Relaxed point defects in Ag2HgSiTeSe3 (Cm)

Each is one defect in a periodic cell, named by the atoms that it adds and removes. Nearby atoms may have rearranged, and its site needn't be the most stable one. Unless it was free, the lattice is the bulk crystal's, which may come from another functional.

One Se vacancy (Ag12Hg6Se17Si6Te6, charge +2), loosely relaxed in r2SCAN+rVV10:
47
Lattice="8.4033 -4.1255 -5.9521 4.3605 -8.2509 6.0479 -4.3605 -8.2509 -6.0479" pbc="T T T"
Hg 5.89 -12.93 -8.693
Se 4.099 -8.612 -8.118
Te 3.621 -12.309 -7.389
Ag 7.795 -18.93 -6.465
Ag 4.493 -6.714 -6.347
Ag 0.229 -10.652 -6.15
Ag 4.251 -14.68 -6.051
Ag 4.317 -9.9 -5.852
Se 6.382 -5.948 -4.588
Se 6.304 -14.073 -4.495
Se -1.984 -10.613 -4.541
Se 2.098 -10.123 -4.459
Se 2.383 -6.409 -4.537
Se 2.109 -14.654 -4.433
Se 6.393 -10.446 -4.409
Se 6.453 -18.67 -4.281
Si 1.975 -8.235 -3.195
Si 6.173 -4.135 -3.171
Hg 1.762 -4.014 -3.175
Si 6.164 -12.273 -3.066
Hg 10.325 -12.121 -2.962
Si 10.506 -8.264 -3.021
Hg 5.812 -16.129 -2.911
Hg 1.886 -12.429 -2.907
Hg 6.062 -8.077 -2.938
Si 10.281 -15.671 -2.507
Se 0.025 -7.927 -2.013
Se 4.287 -4.18 -1.911
Se 8.606 -8.329 -1.776
Se 4.347 -12.305 -1.695
Te -0.49 -4.353 -1.55
Te 8.092 -12.451 -1.382
Te -0.386 -12.241 -1.373
Te 3.785 -8.366 -1.411
Te 3.655 -16.534 -1.28
Ag 4.968 -14.357 -0.274
Ag 0.055 -9.696 -0.101
Ag 4.585 -6.046 -0.139
Ag 8.926 -10.196 0.037
Ag 0.278 -2.198 0.033
Ag 4.432 -10.555 0.28
Ag 0.259 -6.674 0.282
Se 2.085 -10.447 1.508
Se 6.621 -10.014 1.506
Se 2.406 -5.891 1.487
Si 6.244 -8.25 2.933
Se 4.379 -8.598 4.185

One Se vacancy (Ag12Hg6Se17Si6Te6, charge -2), relaxed in r2SCAN+rVV10:
47
Lattice="8.4033 -4.1255 -5.9521 4.3605 -8.2509 6.0479 -4.3605 -8.2509 -6.0479" pbc="T T T"
Hg 6.485 -11.912 -8.057
Se 4.195 -8.301 -7.791
Te 3.605 -12.613 -7.553
Ag 4.465 -10.379 -6.194
Ag 4.128 -6.47 -5.938
Ag 0.078 -10.582 -5.848
Ag 4.363 -14.649 -5.734
Se 2.312 -10.137 -4.581
Se 6.28 -5.893 -4.558
Se 6.309 -18.744 -4.465
Se 2.031 -14.761 -4.517
Se 6.583 -14.138 -4.543
Se 6.396 -10.541 -4.4
Se -2.103 -10.404 -4.375
Se 2.015 -6.633 -4.363
Se -2.216 -5.98 -4.434
Hg 1.964 -12.402 -3.154
Si 10.381 -16.462 -3.122
Hg 6.075 -16.345 -3.073
Si 6.232 -12.396 -3.087
Hg 10.339 -12.414 -3.096
Si 6.117 -4.102 -3.121
Si 1.945 -8.51 -2.94
Hg 6.384 -8.097 -2.912
Hg 1.854 -4.342 -2.917
Se 4.376 -12.491 -1.766
Se 4.261 -4.096 -1.778
Se 8.766 -8.187 -1.677
Te -0.296 -12.133 -1.518
Te 4.057 -8.352 -1.5
Te -0.485 -4.132 -1.459
Te 3.832 -16.562 -1.441
Te 8.121 -12.382 -1.388
Ag 0.214 -9.346 -1.401
Ag -0.046 -6.71 -0.32
Ag 0.127 -14.484 -0.04
Ag 4.282 -6.039 -0.01
Ag 4.273 -10.621 0.123
Ag 8.538 -10.079 0.115
Ag 0.241 -1.868 0.081
Ag 4.333 -14.286 0.15
Se 1.957 -10.561 1.388
Se 2.074 -5.926 1.439
Se 6.362 -10.158 1.638
Si 2.137 -4.074 2.829
Si 6.244 -8.3 2.963
Se 4.38 -8.228 4.281

One Se vacancy (Ag12Hg6Se17Si6Te6, charge -1, atomic moments summing to 0.7 μB), loosely relaxed in r2SCAN+rVV10:
47
Lattice="8.4033 -4.1255 -5.9521 4.3605 -8.2509 6.0479 -4.3605 -8.2509 -6.0479" pbc="T T T"
Hg 6.45 -11.881 -8.176
Se 4.208 -8.276 -7.766
Te 3.682 -12.592 -7.499
Ag 4.428 -10.325 -6.142
Ag 4.144 -6.435 -5.904
Ag 0.013 -10.57 -5.834
Ag 4.386 -14.745 -5.734
Se 6.599 -14.155 -4.563
Se 2.244 -10.129 -4.553
Se 6.355 -18.76 -4.468
Se 2.051 -14.761 -4.516
Se 6.301 -5.92 -4.51
Se 6.418 -10.567 -4.438
Se 1.988 -6.579 -4.37
Se -2.195 -5.967 -4.424
Se -2.137 -10.397 -4.348
Hg 6.107 -16.362 -3.072
Si 10.402 -16.447 -3.086
Hg 1.967 -12.437 -3.104
Si 6.237 -12.419 -3.103
Hg 10.351 -12.396 -3.084
Si 6.178 -4.101 -3.115
Si 1.917 -8.449 -2.99
Hg 6.312 -8.199 -2.954
Hg 1.896 -4.279 -2.901
Se 4.386 -12.451 -1.772
Se 4.333 -4.088 -1.761
Se 8.712 -8.234 -1.687
Te 3.851 -16.572 -1.463
Te -0.322 -12.132 -1.513
Ag 0.145 -9.35 -1.494
Te 3.965 -8.324 -1.478
Te 8.12 -12.387 -1.392
Te -0.451 -4.159 -1.437
Ag -0.051 -6.751 -0.375
Ag 0.16 -14.488 -0.048
Ag 4.311 -6.01 0.013
Ag 4.319 -14.299 0.089
Ag 4.259 -10.585 0.137
Ag 8.563 -10.104 0.141
Ag 0.223 -1.872 0.082
Se 1.959 -10.567 1.416
Se 2.072 -5.922 1.424
Se 6.369 -10.157 1.628
Si 2.096 -4.087 2.833
Si 6.251 -8.303 2.962
Se 4.39 -8.234 4.282

One Te vacancy (Ag12Hg6Se18Si6Te5, charge +2), loosely relaxed in r2SCAN+rVV10:
47
Lattice="8.4033 -4.1255 -5.9521 4.3605 -8.2509 6.0479 -4.3605 -8.2509 -6.0479" pbc="T T T"
Se 4.131 -8.537 -7.826
Ag 0.102 -10.475 -6.075
Ag 4.305 -6.583 -6.119
Ag 4.426 -9.704 -5.585
Ag 4.432 -15.03 -5.514
Se -2.195 -10.586 -4.713
Se 6.217 -18.733 -4.518
Se 2.086 -14.627 -4.536
Se 2.113 -10.113 -4.493
Se 2.177 -6.418 -4.491
Se 6.57 -14.182 -4.425
Se 6.502 -10.617 -4.435
Se 6.331 -6.015 -4.437
Hg -1.731 -8.273 -3.596
Si 5.644 -4.124 -3.542
Si 2.022 -8.259 -3.139
Si 10.46 -8.179 -3.071
Hg 1.683 -4.086 -3.126
Si 10.387 -16.553 -3.022
Hg 1.871 -12.393 -2.958
Si 6.225 -12.403 -3.022
Hg 6.004 -16.331 -2.921
Hg 10.307 -12.384 -2.88
Hg 6.122 -8.482 -2.863
Se 4.337 -12.465 -1.78
Se 0.19 -8.219 -1.786
Se 8.575 -7.802 -1.83
Se 4.27 -4.129 -1.82
Te -0.434 -12.339 -1.468
Te 3.743 -16.46 -1.427
Te 3.845 -8.357 -1.382
Te -0.477 -4.193 -1.449
Te 8.091 -12.334 -1.285
Ag 8.559 -9.781 -0.165
Ag -0.008 -14.696 -0.058
Ag 0.038 -1.821 -0.105
Ag 0.346 -10.116 -0.04
Ag 4.382 -6.038 -0.035
Ag 4.423 -10.688 0.105
Ag 0.318 -6.39 0.058
Ag 4.413 -14.232 0.166
Se 2.08 -14.181 1.419
Se 6.509 -10.065 1.519
Se 2.247 -10.576 1.627
Se 2.285 -5.931 1.615
Si 6.269 -8.225 2.861
Se 4.404 -8.24 4.141

One Te vacancy (Ag12Hg6Se18Si6Te5, charge -2), loosely relaxed in r2SCAN+rVV10:
47
Lattice="8.4033 -4.1255 -5.9521 4.3605 -8.2509 6.0479 -4.3605 -8.2509 -6.0479" pbc="T T T"
Se 4.193 -8.473 -7.866
Hg 4.399 -12.4 -7.646
Ag 4.307 -6.561 -6.17
Ag -0.083 -10.508 -5.964
Ag 4.438 -14.608 -5.89
Ag 4.503 -10.196 -5.935
Se 6.272 -18.829 -4.66
Se 2.198 -10.111 -4.658
Se 2.124 -14.639 -4.587
Se 6.314 -5.918 -4.61
Se 2.238 -6.409 -4.519
Se 6.535 -14.217 -4.435
Se 6.547 -10.54 -4.414
Se -2.162 -10.368 -4.381
Se -2.135 -6.107 -4.394
Si 1.974 -8.281 -3.237
Hg 6.112 -16.632 -3.149
Si 6.294 -12.385 -3.085
Hg 1.897 -12.326 -3.098
Hg 6.117 -8.13 -3.111
Si 6.394 -4.104 -3.122
Hg 10.48 -12.357 -2.974
Hg 1.945 -4.207 -2.764
Se -0.003 -8.276 -2.198
Se 4.41 -12.438 -1.811
Se 8.598 -8.06 -1.8
Se 4.451 -4.053 -1.831
Te 3.9 -16.443 -1.517
Te -0.381 -12.335 -1.522
Te 3.851 -8.307 -1.505
Te 8.185 -12.385 -1.388
Te -0.507 -4.183 -1.435
Ag 0.242 -9.844 -0.176
Ag 0.245 -6.704 -0.182
Ag 8.517 -9.952 -0.058
Ag 4.374 -5.939 -0.066
Ag 4.421 -10.588 0.042
Ag 0.237 -1.911 0.004
Ag 0.216 -14.546 0.056
Ag 4.392 -14.214 0.194
Se 2.177 -10.571 1.507
Se 2.186 -5.92 1.478
Se 6.467 -10.096 1.601
Si 2.035 -12.466 2.821
Si 2.067 -4.03 2.808
Si 6.334 -8.217 2.871
Se 4.518 -8.208 4.25

One Te vacancy (Ag12Hg6Se18Si6Te5, charge -1, atomic moments summing to 0.6 μB), loosely relaxed in r2SCAN+rVV10:
47
Lattice="8.4033 -4.1255 -5.9521 4.3605 -8.2509 6.0479 -4.3605 -8.2509 -6.0479" pbc="T T T"
Se 4.23 -8.493 -7.839
Hg 3.752 -12.392 -7.514
Ag 4.343 -6.536 -6.163
Ag 4.462 -14.56 -5.852
Ag -0.04 -10.512 -5.94
Ag 4.544 -10.228 -5.927
Se 6.326 -18.808 -4.638
Se 2.131 -14.634 -4.573
Se 2.216 -10.099 -4.633
Se 2.21 -6.445 -4.574
Se 6.37 -5.961 -4.575
Se 6.582 -14.209 -4.449
Se 6.601 -10.563 -4.433
Se -2.123 -10.349 -4.377
Se -2.121 -6.142 -4.354
Si 1.984 -8.274 -3.204
Si 6.137 -4.114 -3.232
Hg 6.135 -16.59 -3.074
Si 6.297 -12.392 -3.081
Hg 1.903 -12.313 -3.06
Hg 10.495 -12.349 -2.981
Hg 6.151 -8.215 -3.029
Hg 1.817 -4.223 -2.994
Se 0.001 -8.268 -2.184
Se 4.318 -4.051 -1.861
Se 4.407 -12.427 -1.819
Se 8.632 -7.995 -1.789
Te 3.89 -16.453 -1.495
Te -0.374 -12.332 -1.501
Te 3.873 -8.294 -1.487
Te -0.457 -4.197 -1.452
Te 8.205 -12.361 -1.402
Ag 0.3 -9.864 -0.194
Ag 0.329 -6.683 -0.186
Ag 8.58 -9.927 -0.085
Ag 4.414 -5.936 -0.069
Ag 0.298 -14.564 0.018
Ag 4.413 -10.593 0.048
Ag 0.309 -1.939 -0.03
Ag 4.344 -14.183 0.173
Se 2.186 -10.572 1.521
Se 6.488 -10.088 1.547
Se 2.219 -5.912 1.492
Si 2.063 -12.476 2.818
Si 2.101 -4.012 2.805
Si 6.353 -8.23 2.865
Se 4.537 -8.232 4.236

One Ag vacancy (Ag11Hg6Se18Si6Te6, charge -1), relaxed in r2SCAN+rVV10:
47
Lattice="8.4033 -4.1255 -5.9521 4.3605 -8.2509 6.0479 -4.3605 -8.2509 -6.0479" pbc="T T T"
Hg 5.984 -12.175 -9.133
Se 4.243 -8.209 -7.805
Te 3.752 -12.441 -7.49
Ag 0.014 -10.511 -5.983
Ag 4.257 -10.133 -6.044
Ag 4.266 -6.361 -5.951
Ag 4.337 -14.71 -5.92
Se 6.584 -18.878 -4.589
Se 2.096 -14.673 -4.513
Se 6.427 -14.221 -4.475
Se 6.319 -10.552 -4.482
Se -2.189 -10.495 -4.515
Se 2.099 -10.119 -4.464
Se 2.03 -6.446 -4.526
Se 6.372 -5.971 -4.486
Si 6.223 -4.106 -3.151
Hg 6.158 -16.664 -3.117
Si 10.434 -16.493 -3.123
Si 6.205 -12.396 -3.118
Si 1.9 -8.262 -3.139
Si 10.457 -8.207 -3.061
Hg 6.128 -8.247 -2.982
Hg 1.896 -4.115 -3.029
Hg 1.817 -12.398 -2.919
Hg 10.568 -12.341 -2.802
Se 4.356 -12.427 -1.785
Se 0.038 -8.28 -1.832
Se 4.366 -4.092 -1.828
Se 8.591 -8.275 -1.745
Te 3.904 -16.507 -1.522
Te 3.816 -8.249 -1.459
Te -0.415 -4.153 -1.531
Te -0.486 -12.651 -1.41
Te 8.127 -12.341 -1.441
Ag 0.187 -10.307 -0.156
Ag 0.149 -1.82 -0.112
Ag 4.384 -10.558 0.035
Ag 0.14 -6.434 0.018
Ag 4.387 -5.942 0.025
Ag 4.22 -14.266 0.128
Ag 8.772 -10.091 0.153
Se 1.905 -14.089 1.341
Se 2.2 -10.48 1.539
Se 6.467 -10.067 1.525
Se 2.19 -5.92 1.518
Si 6.28 -8.248 2.914
Se 4.563 -8.007 4.37

One Hg vacancy (Ag12Hg5Se18Si6Te6, charge -2), loosely relaxed in r2SCAN+rVV10:
47
Lattice="8.4033 -4.1255 -5.9521 4.3605 -8.2509 6.0479 -4.3605 -8.2509 -6.0479" pbc="T T T"
Te 4.046 -12.391 -7.86
Se 4.233 -8.222 -7.791
Ag 4.238 -14.447 -6.09
Ag 4.281 -10.316 -6.131
Ag -0.062 -10.535 -5.856
Ag 4.278 -6.415 -5.948
Se 6.307 -18.797 -4.486
Se 2.109 -14.657 -4.492
Se 6.346 -14.204 -4.518
Se 6.355 -10.545 -4.512
Se 2.165 -10.064 -4.544
Se 2.088 -6.404 -4.503
Se 6.328 -5.912 -4.484
Se -2.156 -10.44 -4.318
Se -2.15 -6.037 -4.329
Si 6.192 -12.375 -3.154
Si 10.429 -16.501 -3.11
Si 1.911 -8.249 -3.138
Si 10.444 -8.234 -3.109
Hg 6.153 -16.501 -2.999
Hg 10.404 -12.358 -2.972
Hg 1.845 -12.309 -3.027
Hg 6.199 -8.223 -3.011
Si 6.256 -4.105 -3.041
Hg 1.878 -4.168 -2.906
Se -0.044 -8.261 -2.071
Se 4.349 -12.406 -1.809
Se 4.358 -4.068 -1.753
Se 8.615 -8.276 -1.724
Te -0.429 -12.431 -1.461
Te 3.863 -8.263 -1.488
Te 3.86 -16.504 -1.442
Te 8.075 -12.405 -1.45
Te -0.465 -4.102 -1.439
Ag 0.14 -9.969 -0.146
Ag 0.151 -6.579 -0.125
Ag 4.384 -10.559 0.037
Ag 4.4 -5.969 0.025
Ag 0.228 -14.643 0.126
Ag 4.263 -14.193 0.13
Ag 8.599 -10.146 0.068
Ag 0.245 -1.884 0.096
Se 2.147 -10.517 1.484
Se 2.159 -5.964 1.478
Se 6.428 -10.083 1.593
Si 6.295 -8.232 2.934
Se 4.465 -8.244 4.288

One Hg vacancy (Ag12Hg5Se18Si6Te6, charge -1, atomic moments summing to 0.7 μB), loosely relaxed in r2SCAN+rVV10:
47
Lattice="8.4033 -4.1255 -5.9521 4.3605 -8.2509 6.0479 -4.3605 -8.2509 -6.0479" pbc="T T T"
Te 4.051 -12.384 -7.877
Se 4.231 -8.251 -7.785
Ag 4.241 -14.431 -6.092
Ag 4.296 -10.317 -6.124
Ag 4.276 -6.426 -5.964
Ag -0.071 -10.527 -5.845
Se 6.314 -18.796 -4.486
Se 2.106 -14.659 -4.492
Se 6.356 -14.205 -4.514
Se 6.373 -10.551 -4.506
Se 2.162 -10.072 -4.546
Se 2.094 -6.405 -4.498
Se 6.336 -5.917 -4.479
Se -2.179 -10.443 -4.327
Se -2.161 -6.042 -4.332
Si 10.44 -16.51 -3.109
Si 6.188 -12.38 -3.145
Si 1.926 -8.255 -3.14
Si 10.448 -8.23 -3.108
Si 6.224 -4.104 -3.053
Hg 6.126 -16.502 -3.001
Hg 10.398 -12.36 -2.987
Hg 1.862 -12.32 -3.031
Hg 6.179 -8.229 -3.01
Hg 1.893 -4.166 -2.913
Se -0.046 -8.268 -2.083
Se 4.351 -12.41 -1.8
Se 8.613 -8.25 -1.71
Se 4.355 -4.065 -1.737
Te -0.414 -12.414 -1.465
Te 3.857 -8.267 -1.472
Te 3.85 -16.498 -1.428
Te 8.088 -12.402 -1.434
Te -0.446 -4.111 -1.438
Ag 0.162 -6.588 -0.151
Ag 0.152 -9.949 -0.15
Ag 4.381 -10.565 0.044
Ag 4.393 -5.971 0.035
Ag 0.232 -14.641 0.101
Ag 4.267 -14.189 0.144
Ag 8.59 -10.128 0.071
Ag 0.244 -1.865 0.063
Se 2.142 -10.521 1.494
Se 2.147 -5.964 1.486
Se 6.424 -10.087 1.599
Si 6.299 -8.233 2.936
Se 4.454 -8.233 4.282

One Si vacancy (Ag12Hg6Se18Si5Te6, charge -4), loosely relaxed in r2SCAN+rVV10:
47
Lattice="8.4033 -4.1255 -5.9521 4.3605 -8.2509 6.0479 -4.3605 -8.2509 -6.0479" pbc="T T T"
Hg 6.293 -12.368 -8.49
Se 4.276 -8.269 -7.698
Te 3.716 -12.442 -7.524
Ag 0.182 -10.708 -6.049
Ag 4.28 -14.678 -5.921
Ag 4.139 -10.248 -5.876
Ag 4.145 -6.353 -5.856
Se 2.062 -14.651 -4.47
Se -2.074 -10.531 -4.49
Se 2.006 -9.893 -4.511
Se 2.008 -6.527 -4.477
Se -2.138 -5.961 -4.452
Se 6.361 -5.946 -4.5
Se 6.367 -18.736 -4.441
Se 6.343 -14.253 -4.387
Se 6.326 -10.512 -4.414
Hg 1.748 -4.285 -3.36
Hg 1.861 -12.126 -3.345
Hg 10.396 -12.348 -3.156
Si 6.168 -4.133 -3.166
Si 10.439 -16.483 -3.063
Si 6.174 -12.348 -3.103
Hg 6.157 -16.508 -2.775
Hg 6.14 -8.219 -2.565
Se 0.318 -8.251 -1.917
Se 4.304 -4.16 -1.907
Se 4.32 -12.339 -1.819
Se 8.689 -8.276 -1.742
Te 3.596 -8.222 -1.725
Te -0.331 -12.399 -1.526
Te 8.167 -12.409 -1.5
Te -0.397 -4.128 -1.508
Te 3.773 -16.523 -1.368
Ag 4.41 -10.245 -0.132
Ag 0.037 -9.946 -0.053
Ag 4.45 -6.2 -0.138
Ag 0.203 -14.646 0.025
Ag 4.471 -14.124 0.04
Ag 0.022 -6.608 -0.018
Ag 8.626 -10.179 0.084
Ag 0.205 -1.898 0.05
Se 2.178 -10.573 1.443
Se 2.208 -5.91 1.405
Se 6.417 -10.041 1.554
Si 2.131 -4.127 2.841
Si 6.296 -8.228 2.934
Se 4.426 -8.27 4.232

One Si vacancy (Ag12Hg6Se18Si5Te6, charge -3, atomic moments summing to 0.7 μB), loosely relaxed in r2SCAN+rVV10:
47
Lattice="8.4033 -4.1255 -5.9521 4.3605 -8.2509 6.0479 -4.3605 -8.2509 -6.0479" pbc="T T T"
Hg 6.268 -12.411 -8.583
Se 4.288 -8.291 -7.697
Te 3.752 -12.381 -7.491
Ag 0.172 -10.69 -6.061
Ag 4.269 -14.584 -5.848
Ag 4.317 -10.198 -5.812
Ag 4.219 -6.431 -5.805
Se 2.067 -9.945 -4.591
Se 2.015 -14.662 -4.469
Se -2.109 -10.555 -4.529
Se 2.024 -6.512 -4.495
Se -2.152 -5.961 -4.493
Se 6.379 -18.744 -4.431
Se 6.38 -14.255 -4.358
Se 6.408 -5.957 -4.442
Se 6.443 -10.503 -4.338
Hg 1.868 -12.146 -3.355
Hg 1.743 -4.26 -3.378
Si 10.424 -16.498 -3.089
Si 6.21 -12.362 -3.056
Hg 10.35 -12.348 -3.139
Si 6.191 -4.126 -3.129
Hg 6.156 -16.549 -2.766
Hg 6.247 -8.153 -2.467
Se 0.371 -8.274 -2.206
Se 4.305 -4.162 -1.898
Se 4.324 -12.32 -1.818
Te 3.7 -8.243 -1.707
Se 8.756 -8.236 -1.635
Te -0.32 -12.309 -1.535
Te -0.398 -4.22 -1.508
Te 3.766 -16.505 -1.358
Te 8.169 -12.442 -1.417
Ag -0.099 -9.748 -0.176
Ag -0.127 -6.81 -0.187
Ag 4.326 -10.276 -0.051
Ag 4.352 -6.17 -0.102
Ag 0.177 -14.583 -0.023
Ag 4.497 -14.108 0.024
Ag 0.179 -1.956 -0.017
Ag 8.614 -10.196 0.133
Se 2.089 -10.568 1.438
Se 2.115 -5.921 1.408
Se 6.389 -10.032 1.567
Si 2.114 -4.133 2.837
Si 6.273 -8.225 2.961
Se 4.395 -8.265 4.256

One interstitial Se atom (Ag12Hg6Se19Si6Te6, charge -2), loosely relaxed in r2SCAN+rVV10:
49
Lattice="8.4033 -4.1255 -5.9521 4.3605 -8.2509 6.0479 -4.3605 -8.2509 -6.0479" pbc="T T T"
Hg 6.301 -11.534 -8.584
Se 4.036 -8.124 -8.032
Te 3.659 -12.204 -7.455
Ag 4.159 -14.523 -6.087
Ag 4.348 -9.825 -6.014
Ag 4.417 -6.613 -5.907
Ag -0.16 -10.495 -5.703
Se 6.458 -10.778 -4.696
Se 2.039 -14.786 -4.479
Se 6.255 -14.225 -4.545
Se 2.16 -10.146 -4.461
Se 2.134 -6.483 -4.512
Se 6.41 -5.725 -4.511
Se 6.296 -18.726 -4.442
Se -1.896 -9.913 -3.796
Hg 6.637 -8.33 -3.458
Si 10.174 -16.417 -3.421
Si 6.065 -12.405 -3.177
Si 10.336 -8.104 -3.224
Hg 5.83 -16.433 -3.097
Hg 9.951 -12.383 -3.131
Si 2.144 -8.306 -3.12
Si 6.079 -4.021 -3.042
Hg 1.79 -12.481 -2.912
Hg 1.669 -4.209 -2.867
Se 4.272 -12.489 -1.778
Te 4.306 -8.264 -1.801
Te -0.877 -4.597 -1.803
Se 4.203 -4.006 -1.685
Se 8.653 -8.305 -1.628
Se 0.492 -8.131 -1.563
Te 3.688 -16.586 -1.416
Te -0.496 -12.49 -1.431
Te 7.874 -12.532 -1.386
Ag -0.115 -15.061 -0.294
Ag 4.448 -10.444 -0.128
Ag 0.065 -10.243 -0.112
Ag 4.316 -6.097 -0.108
Ag 8.607 -10.28 0.041
Ag 1.37 -6.441 0.068
Ag 4.335 -14.349 0.151
Ag 0.632 -1.294 0.463
Se 0.665 -3.997 0.754
Se 1.868 -14.091 1.131
Se 2.197 -10.405 1.349
Se 6.424 -10.224 1.561
Se 2.881 -6.146 2.136
Si 6.174 -8.39 2.914
Se 4.303 -8.809 4.141

One interstitial Te atom (Ag12Hg6Se18Si6Te7, charge -2), relaxed in r2SCAN+rVV10:
49
Lattice="8.4033 -4.1255 -5.9521 4.3605 -8.2509 6.0479 -4.3605 -8.2509 -6.0479" pbc="T T T"
Hg 5.832 -12.514 -8.803
Se 4.285 -8.333 -7.84
Se 4.822 -16.17 -7.383
Te 3.472 -12.098 -7.438
Ag 0.191 -10.798 -5.967
Ag 4.62 -14.049 -5.86
Ag 4.303 -6.608 -5.843
Ag 4.311 -9.644 -5.585
Se 6.121 -11.477 -5.409
Ag 8.298 -10.065 -5.005
Se 2.229 -14.971 -4.748
Se 6.291 -18.759 -4.569
Se 1.943 -6.508 -4.6
Se 6.513 -5.836 -4.573
Se -2.044 -10.546 -4.495
Se -2.15 -6.051 -4.468
Se 2.102 -10.151 -4.332
Se 6.577 -14.376 -4.187
Hg 5.12 -7.898 -3.405
Si 6.302 -12.196 -3.21
Hg 1.719 -4.232 -3.151
Si 6.14 -4.081 -3.216
Si 1.64 -8.279 -3.117
Hg 6.059 -16.624 -2.994
Hg 2.154 -12.947 -3.025
Si -2.042 -12.293 -3.003
Te 6.893 -9.741 -2.471
Se 4.234 -4.152 -1.975
Se 4.431 -12.378 -1.84
Se -0.161 -8.106 -1.783
Te 8.323 -12.672 -1.452
Te -0.003 -12.234 -1.531
Te 3.802 -16.695 -1.42
Te -0.397 -4.332 -1.415
Te 3.266 -7.927 -1.228
Ag 4.572 -10.158 -0.397
Ag 8.646 -10.283 -0.204
Ag 0.351 -2.007 -0.159
Ag 4.235 -14.297 -0.127
Ag 0.138 -14.505 0.02
Ag 0.208 -9.938 0.081
Ag 4.473 -5.636 0.147
Se 2.409 -10.7 1.412
Se 6.45 -10.225 1.488
Se 2.338 -5.923 1.734
Si 2.103 -12.441 2.886
Si 6.352 -8.406 2.858
Hg 2.191 -8.525 2.968
Se 4.557 -8.211 4.253

One interstitial Ag atom (Ag13Hg6Se18Si6Te6, charge +1), loosely relaxed in r2SCAN+rVV10:
49
Lattice="8.4033 -4.1255 -5.9521 4.3605 -8.2509 6.0479 -4.3605 -8.2509 -6.0479" pbc="T T T"
Hg 6.029 -12.425 -8.967
Se 4.226 -7.987 -7.925
Te 3.718 -12.33 -7.479
Ag 4.052 -9.882 -6.262
Ag 0.189 -10.682 -6.12
Ag 4.37 -6.425 -5.815
Ag 4.274 -14.451 -5.705
Ag 8.443 -10.512 -5.683
Se 6.334 -18.743 -4.554
Se 6.045 -10.781 -4.634
Se -1.96 -10.506 -4.554
Se 6.575 -5.799 -4.622
Se 2.01 -14.664 -4.513
Se 6.521 -14.36 -4.522
Se 2.114 -10.063 -4.499
Se 2.133 -6.396 -4.479
Se -2.174 -5.982 -4.517
Si 6.194 -12.547 -3.195
Si 6.224 -4.04 -3.169
Si 1.878 -8.234 -3.149
Hg 5.708 -7.648 -3.109
Hg 6.067 -16.555 -3.014
Hg 10.474 -12.487 -2.987
Hg 1.983 -12.336 -2.99
Hg 1.807 -4.04 -3.022
Ag 7.568 -9.801 -2.847
Se 4.352 -4.226 -1.906
Se 4.403 -12.557 -1.8
Se 0.063 -8.113 -1.802
Se 8.781 -7.865 -1.766
Te -0.297 -12.376 -1.467
Te 8.131 -12.416 -1.483
Te -0.451 -4.199 -1.465
Te 3.832 -16.582 -1.445
Te 3.759 -8.435 -1.428
Ag 8.693 -9.951 -0.16
Ag 0.461 -1.972 -0.159
Ag 0.299 -10.031 -0.109
Ag 4.354 -6.092 -0.082
Ag 0.163 -14.684 -0.005
Ag 4.602 -10.747 0.029
Ag 4.384 -14.347 0.104
Se 2.339 -10.578 1.431
Se 6.595 -10.074 1.513
Se 2.239 -5.944 1.545
Si 2.065 -12.369 2.833
Si 6.326 -8.252 2.882
Si 2.211 -4.063 2.869
Se 4.484 -8.287 4.216

One interstitial Hg atom (Ag12Hg7Se18Si6Te6, charge +2), loosely relaxed in r2SCAN+rVV10:
49
Lattice="8.4033 -4.1255 -5.9521 4.3605 -8.2509 6.0479 -4.3605 -8.2509 -6.0479" pbc="T T T"
Hg 5.863 -12.175 -8.97
Se 4.103 -8.417 -7.867
Te 3.573 -12.366 -7.465
Ag 4.288 -14.777 -6.304
Ag 4.021 -6.597 -6.062
Ag 0.001 -10.678 -5.982
Ag 4.308 -10.071 -5.86
Se 6.133 -5.614 -4.714
Se 2.244 -14.757 -4.558
Se 6.244 -14.326 -4.557
Se 6.526 -10.748 -4.611
Se -2.182 -5.918 -4.577
Se 6.331 -18.601 -4.507
Se 2.042 -10.052 -4.49
Se 1.928 -6.374 -4.503
Se -2.18 -10.519 -4.449
Si 6.216 -12.539 -3.176
Si 1.71 -8.213 -3.16
Hg 7.373 -7.136 -3.173
Si 10.346 -16.5 -3.083
Hg 1.956 -12.502 -3.102
Hg 5.171 -9.249 -3.071
Hg 1.584 -4.101 -3.052
Si 6.06 -3.89 -3.146
Hg 10.426 -12.461 -2.977
Hg 5.943 -16.429 -2.914
Se 4.174 -4.068 -1.927
Se 4.374 -12.337 -1.848
Se 8.792 -8.649 -1.752
Se -0.114 -8.293 -1.818
Te 8.113 -12.49 -1.493
Te -0.262 -12.354 -1.531
Te 3.707 -16.577 -1.39
Te 3.571 -7.915 -1.434
Te -0.596 -4.141 -1.395
Ag 4.261 -10.292 -0.229
Ag 0.499 -6.409 -0.171
Ag 4.321 -14.229 -0.088
Ag 0.128 -14.654 -0.032
Ag 0.163 -1.89 0.03
Ag 0.093 -10.102 0.071
Ag 4.65 -5.53 0.138
Ag 8.432 -10.45 0.348
Se 2.194 -10.576 1.479
Se 6.197 -10.096 1.521
Se 2.407 -6.007 1.483
Si 2.236 -4.18 2.835
Si 6.236 -8.271 2.908
Se 4.404 -8.27 4.246
